Relaxed crystal structures

BaBeTiO4 (Cm), relaxed in r2SCAN:
{"group": "Cm", "cell": {"a": 9.087, "b": 5.501, "c": 5.175, "beta": 124.41}, "sites": [["Ba", "2a", 0, 0, 0], ["Be", "2a", 0.274, 0, 0.7651], ["Ti", "2a", 0.5206, 0, 0.5126], ["O", "2a", 0.3211, 0, 0.1186], ["O", "2a", 0.463, 0, 0.7948], ["O", "4b", 0.1564, 0.2371, 0.5749]]}

MgAl2TiO6 (R3), relaxed in r2SCAN:
{"group": "R3", "cell": {"a": 4.912, "c": 13.353}, "sites": [["Ti", "3a", 0, 0, 0.144], ["Mg", "3a", 0, 0, 0.3528], ["Al", "3a", 0, 0, 0.6434], ["Al", "3a", 0, 0, 0.851], ["O", "9b", 0.3199, -0.0029, 0.2456], ["O", "9b", 0.697, 0.9768, 0.7482]]}

BeAl2TiO6 (P-1), relaxed in r2SCAN:
{"group": "P-1", "cell": {"a": 4.454, "b": 7.286, "c": 5.51, "alpha": 80.61, "beta": 90.17, "gamma": 90.2}, "sites": [["Al", "1a", 0, 0, 0], ["Al", "1b", 0, 0, 0.5], ["Al", "2i", 0.9929, 0.3495, 0.1868], ["Ti", "2i", 0.51, 0.335, 0.6942], ["Be", "2i", 0.432, 0.1178, 0.229], ["O", "2i", 0.7838, 0.115, 0.2249], ["O", "2i", 0.7461, 0.0886, 0.7297], ["O", "2i", 0.2604, 0.2127, 0.9732], ["O", "2i", 0.2472, 0.214, 0.4342], ["O", "2i", 0.7827, 0.4358, 0.8915], ["O", "2i", 0.7224, 0.4459, 0.3894]]}

AlTiBO5 (P21), relaxed in r2SCAN:
{"group": "P2_1", "cell": {"a": 4.688, "b": 4.323, "c": 7.563, "beta": 111.09}, "sites": [["Ti", "2a", 0.5287, 0.02, 0.1896], ["Al", "2a", 0.2111, 0.0284, 0.4351], ["B", "2a", 0.9424, 0.5931, 0.2109], ["O", "2a", 0.6892, 0.7111, 0.0449], ["O", "2a", 0.2271, 0.7603, 0.2209], ["O", "2a", 0.8741, 0.7529, 0.3775], ["O", "2a", 0.9306, 0.2699, 0.233], ["O", "2a", 0.5261, 0.2407, 0.4005]]}

BeAl2TiO6 (P21), relaxed in r2SCAN:
{"group": "P2_1", "cell": {"a": 7.156, "b": 4.453, "c": 5.661, "beta": 102.12}, "sites": [["Ti", "2a", 0.338, 0.99, 0.0589], ["Al", "2a", 0.345, -0.0131, 0.5797], ["Al", "2a", 0.9667, 0.9834, 0.2591], ["Be", "2a", 0.2156, 0.4251, 0.3027], ["O", "2a", 0.2102, 0.7799, 0.3062], ["O", "2a", 0.2277, 0.7621, 0.7949], ["O", "2a", 0.1199, 0.2683, 0.0409], ["O", "2a", 0.1194, 0.2508, 0.5043], ["O", "2a", 0.4301, 0.252, 0.3638], ["O", "2a", 0.4489, 0.2173, 0.8492]]}
